Relaxed structures: I-4 Ni3P(101) on P-1 Ca2V2O7(001)

1 cell of Ni3P(101) on 1 of Ca2V2O7(001), with [11-1] along [100]; the film is strained by +4.6% and +0.3% in the plane and −2.4% along its normal. The learned potential PET-MAD placed the film on the substrate, for up to three pairs of terminations. DFT then relaxed up to 6 Å on each side of the interface, with the rest of the substrate held and the rest of the film rigid, and the same atoms of each slab alone.

The interface (12 Ca, 36 Ni, 42 O, 12 P and 12 V atoms), relaxed in r2SCAN+rVV10:
114
Lattice="6.6486 0 0 0.8379 6.8643 0 0 0 43.2" pbc="T T F"
O 3.569 1.613 6.768
O 0.519 1.818 7.295
O 5.007 3.964 7.377
O 6.789 6.246 7.545
Ca 4.532 6.264 7.606
Ca 0.667 4.024 7.947
V 4.084 2.631 7.963
V 6.723 0.667 8.35
O 2.492 6.526 8.58
O 2.723 3.261 8.804
O 5.067 1.524 8.978
O 4.552 5.775 9.87
O 0.489 0.94 10.21
O 6.795 4.028 10.151
V 2.813 6.795 10.406
V 5.509 4.818 10.937
O 2.939 1.102 11.117
Ca 2.18 3.286 11.099
Ca 5.206 1.323 11.475
O 2.341 5.623 11.477
O 4.545 3.616 11.713
O 6.145 5.851 12.104
O 0.357 1.449 13.074
O 1.939 3.68 13.473
O 4.129 1.684 13.66
Ca 1.303 5.969 13.658
Ca 4.337 4.003 14.073
O 3.559 6.172 14.072
V 0.982 2.476 14.269
V 3.64 0.539 14.758
O 6.014 6.369 14.908
O 6.347 3.243 15.086
O 1.978 1.535 15.342
O 1.446 5.657 16.115
O 3.726 3.948 16.372
O 4.059 0.823 16.549
V 6.434 6.652 16.7
V 2.442 4.715 17.189
O 6.514 1.019 17.386
Ca 5.736 3.188 17.384
Ca 2.121 1.222 17.8
O 5.944 5.507 17.798
O 1.485 3.511 17.985
O 3.067 5.742 18.384
O 3.928 1.34 19.354
O 5.515 3.574 19.745
Ca 4.87 5.865 19.936
O 1.063 1.611 19.975
Ca 1.266 3.961 20.32
O 7.126 6.115 20.327
V 4.555 2.373 20.529
V 0.561 0.457 21.045
O 2.917 6.263 21.191
O 3.257 3.142 21.313
O 5.527 1.429 21.617
O 5.008 5.525 22.362
O 0.674 3.954 22.634
O 0.979 0.716 22.868
V 3.348 6.476 22.982
Ca 2.596 2.957 23.503
V 5.958 4.551 23.452
O 3.399 0.826 23.74
Ca 5.636 0.96 23.975
O 5.028 3.192 24.017
O 2.879 5.251 24.041
O 6.368 5.643 24.72
Ni 3.156 4.899 25.816
Ni 5.247 3.19 25.983
P 3.158 2.823 26.541
Ni 5.81 5.53 26.564
Ni 1.147 3.643 26.833
P 6.574 1.707 26.88
Ni 1.517 6.42 26.893
Ni 4.427 1.197 27.311
P 3.807 6.362 27.251
Ni 1.969 1.445 27.805
Ni 3.786 4.231 28.021
P 7.134 5.147 28.323
Ni 5.931 3.253 28.42
Ni 6.414 0.703 28.924
Ni 5.198 6.093 28.964
Ni 2.525 6.077 29.21
Ni 1.84 3.596 29.36
Ni 3.902 1.943 29.621
P 1.744 1.434 30.025
Ni 4.4 4.208 30.418
Ni 6.87 5.123 30.552
P 5.158 0.518 30.744
Ni 6.459 2.448 30.652
P 2.45 4.943 31.096
Ni 3.912 6.856 31.117
Ni 0.625 0.175 31.568
Ni 2.363 2.762 31.669
P 5.761 3.927 32.108
Ni 4.564 2.047 32.262
Ni 5.874 6.285 32.691
Ni 3.799 4.834 32.797
Ni 1.153 4.736 32.905
Ni 0.459 2.277 33.113
Ni 2.491 0.598 33.384
P 0.327 0.116 33.824
Ni 2.999 2.867 34.15
Ni 5.429 3.7 34.239
Ni 5.114 1.154 34.511
P 4.599 6.086 34.566
P 1.046 3.664 34.856
Ni 2.462 5.539 34.91
Ni 6.649 5.625 35.166
Ni 0.955 1.478 35.374
Ni 3.126 0.791 35.885
P 4.341 2.576 36.035
Ni 4.389 4.747 36.214
Ni 6.354 3.243 36.459
Ni 2.349 3.326 36.478

The slab of P-1 Ca2V2O7(001) alone (12 Ca, 42 O and 12 V atoms), relaxed in r2SCAN+rVV10:
66
Lattice="6.6486 0 0 0.8379 6.8643 0 0 0 32" pbc="T T F"
O 3.569 1.613 7.045
O 0.519 1.818 7.572
O 5.007 3.964 7.654
O 6.789 6.246 7.822
Ca 4.532 6.264 7.883
V 4.084 2.631 8.24
Ca 0.667 4.024 8.224
V 6.723 0.667 8.627
O 2.492 6.526 8.857
O 2.723 3.261 9.081
O 5.067 1.524 9.255
O 4.552 5.775 10.148
O 6.795 4.028 10.428
O 0.489 0.94 10.488
V 2.813 6.795 10.684
V 5.509 4.818 11.214
O 2.939 1.102 11.394
Ca 2.18 3.286 11.376
Ca 5.206 1.323 11.752
O 2.341 5.623 11.754
O 4.545 3.616 11.99
O 6.145 5.851 12.381
O 0.357 1.449 13.351
O 1.939 3.68 13.75
O 4.129 1.684 13.937
Ca 1.303 5.969 13.935
O 3.559 6.172 14.35
Ca 4.337 4.003 14.35
V 0.982 2.476 14.546
V 3.64 0.539 15.035
O 6.014 6.369 15.185
O 6.347 3.243 15.363
O 1.978 1.535 15.62
O 1.446 5.657 16.392
O 3.726 3.948 16.649
O 4.059 0.823 16.826
V 6.434 6.652 16.977
V 2.442 4.715 17.466
O 6.514 1.019 17.663
Ca 5.736 3.188 17.662
Ca 2.121 1.222 18.077
O 5.944 5.507 18.075
O 1.485 3.511 18.262
O 3.067 5.742 18.661
O 3.928 1.34 19.631
O 5.529 3.573 20.019
Ca 4.872 5.869 20.248
O 1.08 1.564 20.264
Ca 1.246 3.905 20.625
O 7.134 6.078 20.623
V 4.564 2.372 20.799
V 0.608 0.391 21.333
O 2.939 6.243 21.526
O 3.278 3.161 21.589
O 5.515 1.412 21.872
O 5.013 5.661 22.747
O 0.703 3.93 22.918
O 0.925 0.659 23.152
V 3.351 6.519 23.371
Ca 2.752 3.168 23.793
V 5.995 4.561 23.769
Ca 5.534 0.923 24.14
O 3.285 0.947 24.167
O 5.069 3.23 24.353
O 2.91 5.372 24.433
O 6.515 5.575 24.967

The strained slab of I-4 Ni3P(101) alone (36 Ni and 12 P atoms), relaxed in r2SCAN+rVV10:
48
Lattice="6.6486 0 0 0.8379 6.8643 0 0 0 24" pbc="T T F"
Ni 3.245 4.899 6.644
Ni 5.297 3.264 6.984
P 3.207 2.832 7.222
Ni 5.784 5.502 7.544
Ni 1.193 3.718 7.645
P 6.593 1.728 7.715
Ni 1.523 6.426 7.671
Ni 4.449 1.197 8.092
P 3.807 6.369 8.055
Ni 1.994 1.498 8.577
Ni 3.811 4.172 8.864
P 7.181 5.196 9.164
Ni 6.018 3.31 9.328
Ni 6.434 0.723 9.742
Ni 5.181 6.146 9.851
Ni 2.556 6.088 10.019
Ni 1.864 3.614 10.21
Ni 3.921 1.94 10.429
P 1.768 1.445 10.829
Ni 4.409 4.199 11.258
Ni 6.877 5.131 11.395
Ni 6.489 2.442 11.511
P 5.178 0.537 11.584
P 2.466 4.962 11.929
Ni 3.085 0.003 11.952
Ni 0.636 0.186 12.402
Ni 2.374 2.772 12.504
P 5.773 3.937 12.944
Ni 4.575 2.058 13.097
Ni 5.885 6.296 13.526
Ni 3.811 4.845 13.632
Ni 1.164 4.747 13.74
Ni 0.47 2.288 13.948
Ni 2.503 0.608 14.219
P 0.339 0.126 14.659
Ni 3.01 2.878 14.985
Ni 5.44 3.711 15.074
Ni 5.126 1.165 15.346
P 4.611 6.096 15.401
P 1.057 3.675 15.691
Ni 2.473 5.55 15.745
Ni 6.661 5.636 16.001
Ni 0.966 1.488 16.209
Ni 3.137 0.802 16.72
P 4.353 2.587 16.87
Ni 4.401 4.757 17.049
Ni 2.361 3.336 17.313
Ni 6.365 3.254 17.293

The interface (12 Ca, 36 Ni, 42 O, 12 P and 12 V atoms), relaxed in r2SCAN+rVV10:
114
Lattice="6.6486 0 0 0.8379 6.8643 0 0 0 44.8" pbc="T T F"
O 1.337 0.09 7.133
O 4.579 5.498 7.815
V 3.209 6.657 8.32
O 6.662 3.547 8.575
O 3.062 1.297 8.883
V 5.536 4.713 9.051
Ca 2.183 3.4 9.312
O 2.379 5.762 9.519
Ca 5.218 1.491 9.627
O 4.451 3.724 9.954
O 6.191 5.923 10.043
O 0.417 1.528 11.101
O 1.947 3.742 11.625
Ca 1.336 6.041 11.617
O 4.137 1.696 11.724
Ca 4.319 4.03 12.233
O 3.569 6.208 12.157
V 0.998 2.507 12.363
V 3.663 0.553 12.825
O 6.032 6.394 12.97
O 6.347 3.243 13.164
O 1.978 1.535 13.421
O 1.446 5.657 14.194
O 3.726 3.948 14.45
O 4.059 0.823 14.628
V 6.434 6.652 14.779
V 2.442 4.715 15.267
O 6.514 1.019 15.464
Ca 5.736 3.188 15.463
Ca 2.121 1.222 15.878
O 5.944 5.507 15.877
O 1.485 3.511 16.063
O 3.067 5.742 16.462
O 3.928 1.34 17.433
O 5.51 3.571 17.832
O 1.051 1.575 18.019
Ca 4.874 5.86 18.017
Ca 1.259 3.894 18.432
O 7.129 6.063 18.431
V 4.552 2.367 18.628
V 0.561 0.43 19.117
O 2.935 6.26 19.267
O 3.268 3.134 19.445
O 5.548 1.426 19.701
O 5.016 5.548 20.474
O 0.611 3.83 20.719
O 0.99 0.735 20.902
V 3.341 6.518 21.056
V 5.99 4.583 21.552
Ca 2.636 3.013 21.664
O 3.416 0.856 21.801
O 2.774 5.345 22.071
Ca 5.67 1.074 22.174
O 5.046 3.367 22.334
O 6.631 5.585 22.77
O 0.813 1.188 23.738
O 2.544 3.361 23.979
Ca 1.794 5.671 24.206
O 4.806 1.352 24.409
O 4.114 5.884 24.368
Ca 4.821 3.693 24.715
V 1.513 2.28 24.821
V 3.991 0.203 25.321
O 6.974 3.359 25.499
O 2.522 1.22 25.867
O 6.013 6.172 26.244
P 2.706 5.118 27.047
Ni 1.178 3.56 27.173
Ni 7.339 6.105 27.614
Ni 2.029 0.516 27.658
Ni 4.797 5.771 27.779
Ni 3.817 3.501 28.089
Ni 5.987 1.886 28.355
P 3.856 1.357 28.608
Ni 6.398 4.148 29.074
Ni 2.215 5.057 29.241
P 0.6 0.43 29.339
Ni 1.824 2.407 29.254
P 4.461 4.874 29.746
Ni 5.967 6.785 29.746
Ni 2.679 0.138 30.198
Ni 4.392 2.653 30.332
P 1.145 3.84 30.776
Ni 6.616 1.954 30.889
Ni 1.283 6.201 31.317
Ni 5.836 4.747 31.441
Ni 3.186 4.681 31.584
Ni 2.486 2.231 31.793
Ni 4.548 0.553 32.043
P 2.388 0.059 32.43
Ni 5.039 2.8 32.825
Ni 0.868 3.772 32.977
Ni 0.465 1.059 33.09
P 6.653 6.027 33.175
P 3.097 3.574 33.507
Ni 4.54 5.485 33.524
Ni 2.986 1.362 34.079
Ni 2.112 5.67 34.054
P 6.431 2.563 34.543
Ni 5.201 0.722 34.697
Ni 6.505 4.868 35.044
Ni 4.46 3.428 35.179
Ni 1.799 3.317 35.276
Ni 1.051 0.924 35.569
Ni 4.101 6.103 35.864
P 1.829 5.68 36.28
Ni 3.563 1.584 36.512
Ni 6.037 2.361 36.711
Ni 6.467 6.573 36.818
P 5.262 4.608 37.018
Ni 3.151 4.122 37.191
P 1.676 2.304 37.373
Ni 0.706 4.269 37.455
Ni 1.878 0.169 37.683

The slab of P-1 Ca2V2O7(001) alone (12 Ca, 42 O and 12 V atoms), relaxed in r2SCAN+rVV10:
66
Lattice="6.6486 0 0 0.8379 6.8643 0 0 0 33.6" pbc="T T F"
O 1.337 0.09 7.003
O 4.579 5.498 7.685
V 3.209 6.657 8.189
O 6.662 3.547 8.444
O 3.062 1.297 8.752
V 5.536 4.713 8.921
Ca 2.183 3.4 9.182
O 2.379 5.762 9.389
Ca 5.218 1.491 9.496
O 4.451 3.724 9.823
O 6.191 5.923 9.912
O 0.417 1.528 10.971
O 1.947 3.742 11.495
Ca 1.336 6.041 11.487
O 4.137 1.696 11.593
O 3.569 6.208 12.027
Ca 4.319 4.03 12.102
V 0.998 2.507 12.232
V 3.663 0.553 12.694
O 6.032 6.394 12.839
O 6.347 3.243 13.034
O 1.978 1.535 13.29
O 1.446 5.657 14.063
O 3.726 3.948 14.32
O 4.059 0.823 14.497
V 6.434 6.652 14.648
V 2.442 4.715 15.137
O 6.514 1.019 15.333
Ca 5.736 3.188 15.332
Ca 2.121 1.222 15.748
O 5.944 5.507 15.746
O 1.485 3.511 15.933
O 3.067 5.742 16.332
O 3.928 1.34 17.302
O 5.51 3.571 17.701
O 1.051 1.575 17.888
Ca 4.874 5.86 17.887
Ca 1.259 3.894 18.302
O 7.129 6.063 18.301
V 4.552 2.367 18.497
V 0.561 0.43 18.986
O 2.935 6.26 19.137
O 3.268 3.134 19.314
O 5.548 1.426 19.571
O 5.016 5.548 20.344
O 0.658 3.882 20.584
O 0.959 0.697 20.791
V 3.333 6.541 20.933
V 6.003 4.59 21.404
Ca 2.672 3.061 21.532
O 3.424 0.893 21.599
O 2.866 5.398 22.038
Ca 5.656 1.049 22.138
O 5.058 3.347 22.14
O 6.583 5.569 22.669
O 0.827 1.171 23.69
O 2.541 3.379 23.807
Ca 1.782 5.616 24.131
O 4.629 1.334 24.234
Ca 4.805 3.691 24.456
V 1.468 2.37 24.706
O 3.939 5.797 24.855
O 6.972 3.511 25.192
V 3.802 0.428 25.427
O 2.433 1.59 25.945
O 4.841 0.106 26.601

The strained slab of I-4 Ni3P(101) alone (36 Ni and 12 P atoms), relaxed in r2SCAN+rVV10:
48
Lattice="6.6486 0 0 0.8379 6.8643 0 0 0 24" pbc="T T F"
P 2.658 5.307 6.658
Ni 1.367 3.623 7.011
Ni 1.877 0.615 7.28
Ni 7.291 6.058 7.435
Ni 4.615 5.97 7.584
Ni 3.861 3.555 7.674
Ni 6.059 1.875 7.932
P 3.871 1.335 8.026
Ni 6.383 4.15 8.694
Ni 2.302 5.079 8.933
P 0.622 0.479 9.049
Ni 1.908 2.397 8.959
P 4.469 4.819 9.41
Ni 5.991 6.854 9.408
Ni 2.717 0.146 9.883
Ni 4.366 2.548 9.885
P 1.159 3.88 10.412
Ni 6.627 2.011 10.554
Ni 1.294 6.21 10.988
Ni 5.852 4.762 11.079
Ni 3.212 4.682 11.248
Ni 2.501 2.242 11.447
Ni 4.562 0.575 11.701
P 2.397 0.078 12.084
Ni 5.048 2.819 12.479
Ni 0.877 3.79 12.63
Ni 0.474 1.077 12.743
P 6.662 6.045 12.828
P 3.106 3.592 13.161
Ni 4.55 5.504 13.177
Ni 2.995 1.38 13.733
Ni 2.121 5.689 13.708
P 6.44 2.582 14.196
Ni 5.211 0.741 14.35
Ni 6.514 4.887 14.697
Ni 4.469 3.446 14.832
Ni 1.808 3.336 14.93
Ni 1.061 0.943 15.223
Ni 4.111 6.121 15.517
P 1.838 5.698 15.934
Ni 3.573 1.602 16.165
Ni 6.046 2.38 16.364
Ni 6.476 6.592 16.472
P 5.271 4.627 16.671
Ni 3.16 4.14 16.845
P 1.685 2.323 17.026
Ni 0.715 4.287 17.108
Ni 1.888 0.188 17.337

The interface (12 Ca, 36 Ni, 42 O, 12 P and 12 V atoms), relaxed in r2SCAN+rVV10:
114
Lattice="6.6486 0 0 0.8379 6.8643 0 0 0 44.8" pbc="T T F"
O 1.337 0.09 6.98
O 4.579 5.498 7.662
V 3.209 6.657 8.166
O 6.662 3.547 8.421
O 3.062 1.297 8.73
V 5.536 4.713 8.898
Ca 2.183 3.4 9.159
O 2.379 5.762 9.366
Ca 5.218 1.491 9.474
O 4.451 3.724 9.801
O 6.191 5.923 9.89
O 0.417 1.528 10.948
O 1.947 3.742 11.472
Ca 1.336 6.041 11.464
O 4.137 1.696 11.571
O 3.569 6.208 12.004
Ca 4.319 4.03 12.08
V 0.998 2.507 12.209
V 3.663 0.553 12.672
O 6.032 6.394 12.816
O 6.347 3.243 13.011
O 1.978 1.535 13.268
O 1.446 5.657 14.041
O 3.726 3.948 14.297
O 4.059 0.823 14.475
V 6.434 6.652 14.625
V 2.442 4.715 15.114
O 6.514 1.019 15.311
Ca 5.736 3.188 15.31
Ca 2.121 1.222 15.725
O 5.944 5.507 15.723
O 1.485 3.511 15.91
O 3.067 5.742 16.309
O 3.928 1.34 17.279
O 5.51 3.571 17.679
O 1.051 1.575 17.865
Ca 4.874 5.86 17.864
Ca 1.259 3.894 18.279
O 7.129 6.063 18.278
V 4.552 2.367 18.475
V 0.561 0.43 18.963
O 2.935 6.26 19.114
O 3.268 3.134 19.292
O 5.548 1.426 19.548
O 5.016 5.548 20.321
O 0.611 3.848 20.555
O 0.931 0.631 20.761
V 3.335 6.51 20.902
V 5.989 4.577 21.406
O 3.351 0.911 21.597
Ca 2.56 3.052 21.573
Ca 5.583 1.019 21.942
O 2.875 5.372 22.032
O 5 3.349 22.117
O 6.651 5.543 22.645
O 0.696 1.605 23.27
O 2.5 3.486 23.975
Ca 2.005 5.836 24.103
O 4.648 1.221 24.224
Ca 4.792 3.499 24.434
V 1.37 2.359 24.609
O 4.272 5.6 24.855
O 2.111 0.841 25.283
V 3.989 0.24 25.422
O 6.81 3.314 25.377
O 6.155 6.856 26.538
Ni 2.358 1.402 27.043
Ni 6.985 3.093 27.267
P 2.464 3.509 27.706
Ni 6.479 0.735 27.94
Ni 4.947 6.701 28.09
Ni 4.411 2.597 28.183
P 5.707 4.44 28.335
Ni 1.221 5.059 28.629
P 2.667 6.801 28.577
Ni 3.653 4.825 29.116
Ni 1.909 2.12 29.287
P 5.126 1.075 29.661
Ni 6.353 2.901 29.788
Ni 5.901 5.606 30.225
Ni 0.483 0.201 30.32
Ni 3.129 0.21 30.477
Ni 3.82 2.671 30.703
Ni 1.762 4.346 30.94
P 3.917 4.845 31.34
Ni 1.286 2.079 31.742
Ni 5.457 1.158 31.887
Ni 5.857 3.845 31.972
P 7.16 5.763 32.069
P 3.222 1.326 32.416
Ni 2.602 6.292 32.439
Ni 5.051 6.109 32.89
Ni 3.312 3.522 32.992
P 6.563 2.357 33.431
Ni 1.112 4.236 33.584
Ni 7.288 6.863 34.013
Ni 1.876 1.45 34.12
Ni 4.523 1.548 34.227
Ni 5.217 4.007 34.435
Ni 3.184 5.686 34.706
P 5.348 6.168 35.147
Ni 2.676 3.416 35.472
Ni 6.895 2.583 35.561
Ni 7.21 5.13 35.833
P 1.076 0.198 35.888
Ni 3.213 0.744 36.232
P 4.63 2.619 36.178
Ni 5.674 0.658 36.488
Ni 4.721 4.806 36.697
Ni 2.549 5.492 37.207
P 1.334 3.707 37.358
Ni 1.286 1.537 37.536
Ni 3.326 2.958 37.801
Ni 5.97 3.041 37.781
